Relaxed surfaces of CaMnO3 (Pnma)

Miller indices refer to the conventional cell with roughly a = 5.3 Å, b = 7.5 Å, c = 5.3 Å. A slab's termination, or an adsorbate's site, needn't be the most stable one. Unless it was free, the lattice is the bulk crystal's, which may come from another functional.

A (100) slab (8 Ca, 8 Mn and 24 O atoms), relaxed in r2SCAN+U:
40
Lattice="5.2484 0 0 0 7.4334 0 0 0 25.1811" pbc="T T F"
O 1.046 3.834 7.648
O 1.046 7.316 7.648
Ca 0.078 1.858 8.443
O 2.927 5.575 8.475
O 2.469 1.858 8.622
Mn 2.426 3.781 8.675
Mn 2.426 7.369 8.675
Ca 5.218 5.575 8.765
O 4.209 0.214 9.693
O 4.209 3.503 9.693
O 1.592 3.973 10.239
O 1.592 7.177 10.239
Ca 2.716 1.858 11.018
Mn 5.211 3.722 11.243
O 4.898 5.575 11.189
Mn 5.211 7.428 11.242
O 0.376 1.858 11.272
Ca 2.615 5.575 11.558
O 3.733 0.265 12.355
O 3.733 3.452 12.355
O 1.109 3.981 12.826
O 1.109 7.169 12.826
Ca 5.24 1.858 13.623
Mn 2.586 0.005 13.938
Mn 2.586 3.711 13.939
O 3 5.575 13.909
O 2.274 1.858 13.992
Ca 0.092 5.575 14.163
O 4.216 0.257 14.942
O 4.216 3.46 14.942
O 1.585 3.93 15.488
O 1.585 7.22 15.488
Ca 2.594 1.858 16.417
Mn 5.05 0.064 16.506
Mn 5.05 3.652 16.506
O 5.093 5.575 16.559
O 0.303 1.858 16.706
Ca 2.702 5.575 16.738
O 3.671 0.117 17.533
O 3.671 3.6 17.533

A (001) slab (8 Ca, 8 Mn and 24 O atoms), relaxed in r2SCAN+U:
40
Lattice="5.2808 0 0 0 7.4334 0 0 0 25.1091" pbc="T T F"
O 3.687 3.81 7.656
O 3.686 7.341 7.656
O 0.099 1.858 8.29
Ca 2.658 1.859 8.435
Ca 2.525 5.575 8.598
Mn 5.072 0.033 8.679
Mn 5.072 3.684 8.679
O 0.117 5.575 8.781
O 1.585 0.208 9.693
O 1.584 3.509 9.693
O 4.244 0.239 10.237
O 4.244 3.478 10.237
O 2.764 5.575 10.872
Ca 0.265 1.858 11.225
Mn 2.615 3.719 11.231
Ca 5.132 5.575 11.243
Mn 2.615 7.431 11.231
O 2.59 1.858 11.6
O 1.13 3.982 12.318
O 1.13 7.168 12.318
O 3.77 3.982 12.791
O 3.77 7.168 12.791
O 5.23 1.858 13.509
Ca 2.905 1.858 13.884
Mn 5.255 3.719 13.878
Ca 2.491 5.575 13.866
Mn 5.255 7.431 13.878
O 0.124 5.575 14.237
O 1.603 0.239 14.872
O 1.603 3.478 14.872
O 4.225 0.208 15.416
O 4.225 3.509 15.416
O 2.757 5.575 16.328
Mn 2.432 0.033 16.43
Mn 2.432 3.684 16.43
Ca 5.166 5.575 16.511
Ca 0.018 1.858 16.674
O 2.739 1.858 16.819
O 1.046 3.809 17.453
O 1.046 7.34 17.454

A (121) slab (16 Ca, 16 Mn and 48 O atoms), relaxed in r2SCAN+U:
80
Lattice="7.4453 0 0 -0.0459 10.5207 0 0 0 25.2379" pbc="T T F"
O 3.657 1.58 7.676
O 7.361 3.674 7.688
O 3.81 6.827 7.712
O 7.349 8.913 7.699
O 1.871 5.226 8.312
Ca 1.839 2.686 8.495
O 5.648 0.256 8.62
Ca 5.535 2.657 8.588
Ca 1.94 7.903 8.624
O 1.876 10.291 8.579
Mn 3.721 0.202 8.73
Mn 0.057 5.047 8.748
Ca 5.657 7.755 8.729
Mn 7.395 10.294 8.728
Mn 3.68 5.454 8.759
O 5.59 5.24 8.863
O 3.506 3.688 9.749
O 0.193 6.816 9.709
O 3.939 8.961 9.731
O 0.302 1.523 9.781
O 3.565 1.037 10.301
O 0.247 4.191 10.296
O 3.468 6.333 10.284
O 7.22 9.444 10.289
O 5.612 2.619 10.911
Ca 5.515 0.098 11.215
Ca 1.718 0.07 11.253
Mn 0.026 2.575 11.294
Mn 3.753 2.667 11.288
Ca 5.732 5.185 11.35
O 5.596 7.51 11.274
Mn 0.012 7.818 11.275
Mn 3.735 7.931 11.278
O 1.873 8.253 11.283
Ca 1.978 5.115 11.489
O 1.888 2.616 11.675
O 7.218 1.091 12.402
O 3.955 4.161 12.385
O 0.264 6.346 12.384
O 4.018 9.363 12.433
O 4.018 1.51 12.836
O 7.173 3.759 12.805
O 3.482 6.775 12.854
O 7.236 8.961 12.853
O 1.857 10.506 13.563
Ca 1.768 8.007 13.749
Mn 3.765 0.026 13.944
Ca 5.459 7.937 13.888
Ca 2.074 2.531 13.985
Ca 5.721 2.503 14.023
O 1.872 4.868 13.955
Mn 0.011 5.191 13.96
Mn 3.733 5.304 13.963
O 5.594 5.611 13.964
Mn -0.007 10.455 13.95
O 5.579 10.502 14.327
O 0.226 1.564 14.937
O 3.971 3.678 14.949
O 3.499 8.93 14.942
O 0.278 6.789 14.954
O 3.49 1.078 15.457
O 7.252 4.161 15.507
O 3.553 6.306 15.529
O 0.24 9.433 15.489
O 5.601 7.882 16.375
Mn 0.071 2.399 16.508
Mn 3.796 2.828 16.51
Ca 5.534 5.367 16.508
Mn 0.065 7.668 16.479
Mn 3.688 8.075 16.49
O 5.588 2.345 16.618
Ca 1.806 5.218 16.614
Ca 5.656 10.465 16.65
O 1.87 2.831 16.659
Ca 1.906 10.435 16.743
O 1.875 7.896 16.926
O 3.842 4.209 17.539
O 7.381 6.295 17.526
O 3.83 9.448 17.55
O 0.135 1.021 17.562

A (011) slab (12 Ca, 12 Mn and 36 O atoms, net moment 4 μB), relaxed in r2SCAN+U:
60
Lattice="5.2808 0 0 0 9.0995 0 0 0 29.4285" pbc="T T F"
O 2.558 1.267 6.925
Mn 2.544 1.503 8.485
O 2.915 3.114 8.99
O 0.993 1.243 9.26
Ca 0.04 3.594 9.254
O 3.608 0.464 9.402
O 1.471 5.462 9.419
Ca 2.823 7.278 9.442
O 4.074 5.43 9.666
Mn 5.235 0.053 10.427
Mn 2.681 4.574 10.425
O 1.502 8.224 11.033
O 1.161 3.586 11.211
Ca 0.196 6.041 11.443
O 4.146 7.94 11.363
O 3.818 3.439 11.527
Ca 2.449 1.566 11.551
O 2.557 5.843 11.788
O 0.022 1.32 11.902
Mn 2.637 7.588 12.532
Mn 0 3.002 12.567
O 2.713 0.192 13.329
O 5.23 4.779 13.342
O 1.123 7.199 13.574
O 1.54 2.594 13.672
Ca 2.856 4.512 13.665
Ca 5.073 9.095 13.746
O 3.765 6.961 13.903
O 4.155 2.382 14.016
Mn 0.011 6.064 14.673
Mn 2.652 1.549 14.756
O 1.515 5.231 15.413
O 1.125 0.652 15.525
Ca 2.433 7.618 15.683
Ca 0.216 3.101 15.764
O 4.181 5.019 15.756
O 3.764 0.414 15.855
O 2.589 2.834 16.087
O 0.072 7.421 16.099
Mn 5.277 0.025 16.896
Mn 2.64 4.611 16.862
O 2.662 6.293 17.526
O 5.197 1.77 17.641
O 1.177 4.173 17.901
Ca 5.089 6.047 17.877
Ca 2.837 1.572 17.986
O 1.506 8.772 18.066
O 3.801 4.027 18.218
O 4.142 8.489 18.395
Mn 0.04 3.039 19.003
Mn 2.595 7.56 19.001
O 1.433 2.183 19.762
Ca 0.183 0.335 19.987
O 4.112 2.151 20.01
O 0.968 7.149 20.026
Ca 2.681 4.019 20.174
O 3.634 6.37 20.169
O 0.275 4.498 20.438
Mn 5.184 6.11 20.944
O 5.199 6.346 22.503

A (010) slab (8 Ca, 8 Mn and 24 O atoms), relaxed in r2SCAN+U with the first 14 atoms held:
40
Lattice="5.2484 0 0 0 5.2808 0 0 0 28.2971" pbc="T T F"
O 1.108 1.521 12.816
O 1.516 4.161 12.816
Mn 0 0 13.085
Mn 2.624 2.64 13.085
O 3.732 1.12 13.354
O 4.14 3.76 13.354
O 0.366 0.064 14.943
Ca 5.211 2.439 14.943
O 2.259 2.704 14.943
Ca 2.662 5.079 14.943
O 3.732 1.12 16.533
O 4.14 3.76 16.533
Mn 0 0 16.802
Mn 2.624 2.64 16.802
O 0.239 0.061 7.464
O 2.385 2.701 7.464
Ca 0.063 2.469 7.672
Ca 2.562 5.11 7.672
O 3.729 1.125 9.108
O 4.144 3.765 9.108
Mn 5.242 0.004 9.321
Mn 2.631 2.644 9.321
O 1.096 1.546 9.561
O 1.528 4.186 9.561
O 2.965 2.583 11.23
O 4.908 5.224 11.23
Ca 2.597 0.2 11.254
Ca 0.028 2.841 11.254
O 1.1 1.527 17.091
O 1.524 4.167 17.091
O 3.018 2.565 18.657
O 4.854 5.205 18.657
Ca 2.558 0.167 18.797
Ca 0.066 2.807 18.797
O 1.177 1.432 20.294
O 1.447 4.072 20.294
Mn 5.185 0.061 20.427
Mn 2.688 2.702 20.427
O 3.783 1.161 20.744
O 4.09 3.801 20.744

A (120) slab (16 Ca, 16 Mn and 48 O atoms), relaxed in r2SCAN+U:
80
Lattice="5.2484 0 0 0 12.9153 0 0 0 26.9686" pbc="T T F"
O 2.21 5.527 7.101
O 2.651 11.868 7.084
O 3.917 7.579 8.121
Ca 2.534 9.813 8.098
Ca 2.672 3.459 8.24
Mn 2.664 0.121 8.26
O 4.983 3.464 8.256
Mn 2.637 6.529 8.311
O 0.259 9.908 8.298
O 1.56 1.504 8.647
O 4.19 0.849 8.874
O 1.398 7.414 9.09
Mn 0.022 2.271 9.525
O 3.037 5.384 9.586
Mn 5.187 8.708 9.604
Ca 5.238 11.737 9.688
O 2.287 11.911 9.693
Ca 0.063 5.464 9.808
O 3.596 9.682 10.119
O 1.181 3.562 10.333
O 3.755 2.938 10.507
O 1.137 9.76 10.869
O 4.842 7.437 11.104
Ca 2.678 0.967 11.168
O 0.375 1.09 11.19
Mn 2.641 4.307 11.228
Mn 2.608 10.77 11.25
Ca 2.539 7.79 11.369
O 4.164 11.851 11.674
O 1.531 5.74 11.814
O 4.169 5.063 12.043
O 1.552 11.916 12.326
Ca 5.239 3.054 12.575
Mn 0.046 0.048 12.691
O 2.287 3.306 12.711
Mn 5.219 6.5 12.679
O 3.004 9.682 12.727
Ca 0.032 9.913 12.87
O 3.781 1.1 13.173
O 1.085 7.907 13.382
O 3.709 7.248 13.588
O 1.157 1.14 13.797
Ca 2.657 5.243 14.101
O 0.38 5.473 14.243
Mn 2.67 2.192 14.28
Mn 2.594 8.656 14.291
O 4.911 11.85 14.259
Ca 2.615 12.101 14.395
O 4.177 3.239 14.645
O 1.545 10.092 14.928
O 4.155 9.416 15.156
O 1.541 3.304 15.296
Ca 5.162 7.365 15.601
Mn 5.232 4.386 15.72
Mn 0.016 10.849 15.743
O 2.999 1.15 15.781
Ca 0.054 1.274 15.802
O 2.217 7.718 15.865
O 3.762 5.396 16.101
O 1.131 12.217 16.462
O 3.805 11.593 16.639
O 0.973 5.474 16.852
Ca 2.686 9.692 17.161
O 4.911 3.246 17.279
Ca 2.614 3.419 17.282
Mn 2.563 6.448 17.366
O 0.413 9.772 17.385
Mn 2.646 12.885 17.445
O 4.021 7.744 17.877
O 1.565 1.392 18.096
O 4.183 0.736 18.324
Mn 0.038 2.118 18.711
O 2.883 5.249 18.672
Mn 0.011 8.627 18.658
Ca 0.047 11.697 18.73
O 2.358 11.692 18.713
Ca 5.159 5.34 18.872
O 1.291 7.577 18.851
O 0.025 3.284 19.888
O 4.828 9.628 19.868

A (101) slab (12 Ca, 12 Mn and 36 O atoms), relaxed in r2SCAN+U with the first 20 atoms held:
60
Lattice="7.4334 0 0 0 7.4453 0 0 0 24.7995" pbc="T T F"
O 1.858 3.441 11.233
O 3.985 1.791 11.251
O 7.165 1.791 11.251
O 5.575 7.073 11.323
Mn 0 3.654 11.537
Mn 3.717 3.654 11.537
Mn 0 7.377 11.537
Mn 3.717 7.377 11.537
O 1.858 0.234 11.751
O 5.575 3.866 11.842
O 0.269 5.517 11.823
O 3.448 5.517 11.823
Ca 5.575 1.897 13.23
Ca 5.575 5.673 13.283
O 3.985 0.205 13.402
O 7.165 0.205 13.402
O 0.269 3.357 13.395
O 3.448 3.357 13.395
Ca 1.858 5.334 13.514
Ca 1.858 1.665 13.567
O 5.575 3.475 7.633
O 3.894 5.529 7.587
O 7.256 5.529 7.588
O 1.859 7.288 7.559
Mn 3.733 3.695 7.925
Mn 7.416 3.695 7.925
Mn 0.052 7.344 7.904
Mn 3.663 7.345 7.904
O 5.575 0.078 8.025
O 0.126 1.81 8.069
O 3.591 1.81 8.069
O 1.858 3.788 8.051
Ca 5.575 1.889 9.438
Ca 5.575 5.639 9.377
Ca 1.858 1.692 9.619
O 3.991 3.981 9.687
O 7.158 3.981 9.687
Ca 1.858 5.381 9.711
O 0.288 7.088 9.674
O 3.429 7.087 9.674
O 5.575 3.34 15.087
O 3.989 5.493 15.066
O 7.161 5.493 15.066
O 1.858 7.106 15.068
Mn 3.72 3.636 15.307
Mn 7.43 3.636 15.307
Mn 3.73 7.359 15.318
Mn 7.42 7.359 15.318
O 0.254 1.769 15.537
O 3.463 1.769 15.537
O 1.858 3.899 15.483
O 5.575 0.128 15.603
Ca 5.575 1.983 16.917
Ca 5.575 5.53 16.882
Ca 1.858 5.545 16.997
Ca 1.858 1.609 17.063
O 3.915 3.785 17.163
O 7.235 3.785 17.163
O 0.205 7.19 17.179
O 3.512 7.19 17.179

A (012) slab (20 Ca, 20 Mn and 60 O atoms, net moment 4 μB), relaxed in r2SCAN+U:
100
Lattice="5.2808 0 0 0 15.766 0 0 0 28.0666" pbc="T T F"
O 4.465 1.308 7.198
O 2.64 9.18 7.177
Ca 2.891 15.548 7.963
O 1.464 13.864 8.479
Mn 5.239 1.823 8.586
Mn 2.491 9.881 8.58
O 2.885 11.584 8.594
Ca 0.034 11.979 8.717
O 3.675 5.538 8.756
O 4.075 13.867 8.76
O 1.607 1.302 9.153
O 0.091 3.534 9.155
Ca 2.497 3.666 9.156
O 0.915 9.851 9.303
Mn 2.664 13.214 9.663
O 4.162 0.967 9.775
Mn 5.084 5.372 9.762
O 0.097 7.149 9.936
O 3.429 9.228 9.879
Ca 2.735 7.042 10.333
Ca 0.187 14.834 10.319
O 1.105 12.49 10.681
O 2.528 14.818 10.674
O 1.551 5.097 10.751
Mn 5.242 8.828 10.798
Mn 2.639 0.895 10.959
O 3.758 12.423 11.089
O 2.728 2.766 11.171
O 4.215 4.991 11.277
Ca 2.457 10.555 11.612
Ca 5.064 2.687 11.663
O 1.076 0.797 11.95
O 1.531 8.189 11.947
O 5.266 10.39 11.854
Mn 5.254 12.231 12.126
Mn 2.594 4.402 12.184
O 4.095 7.984 12.273
O 3.714 0.667 12.428
O 5.213 14.132 12.488
Ca 0.193 6.216 12.794
Ca 2.833 13.983 12.847
O 1.126 3.802 13.113
O 2.534 6.013 13.128
O 1.527 12.095 13.329
Mn 0.006 0.005 13.404
Mn 2.635 7.884 13.374
O 3.741 3.653 13.489
O 4.159 11.963 13.741
O 2.711 9.745 13.763
Ca 5.096 9.599 14.006
Ca 2.456 1.809 14.061
O 0.07 1.664 14.304
O 1.519 15.211 14.326
O 1.101 7.756 14.578
Mn 5.275 3.524 14.693
Mn 2.646 11.404 14.663
O 4.167 15.079 14.737
O 5.174 5.396 14.939
O 3.766 7.606 14.954
Ca 0.193 13.191 15.22
Ca 2.833 5.192 15.272
O 1.074 10.741 15.638
O 2.572 13.043 15.579
O 1.454 3.425 15.794
Mn 5.234 7.007 15.883
Mn 2.614 14.944 15.941
O 4.172 3.219 16.119
O 3.717 10.611 16.117
O 2.625 1.019 16.212
Ca 2.424 8.721 16.403
Ca 5.097 0.853 16.455
O 1.575 6.418 16.79
O 0.087 8.642 16.896
O 1.118 14.751 16.978
Mn 5.279 10.513 17.107
Mn 2.601 2.581 17.268
O 4.191 6.311 17.316
O 5.169 12.356 17.392
O 3.745 14.685 17.386
Ca 0.094 4.366 17.733
Ca 2.827 12.34 17.748
O 2.737 4.259 18.131
O 0.789 2.18 18.187
Mn 2.444 6.037 18.304
O 1.521 10.441 18.292
Mn 0.024 13.96 18.404
O 3.555 1.558 18.764
Ca 5.137 7.743 18.91
O 2.732 7.875 18.911
O 4.247 10.107 18.913
O 1.034 5.871 19.31
O 1.435 13.307 19.306
Ca 2.675 15.196 19.349
Mn 5.131 1.528 19.487
Mn 2.599 9.585 19.481
O 0.245 15.591 19.472
O 4.104 13.31 19.588
Ca 0.25 11.627 20.104
O 5.28 2.229 20.889
O 1.825 10.1 20.869
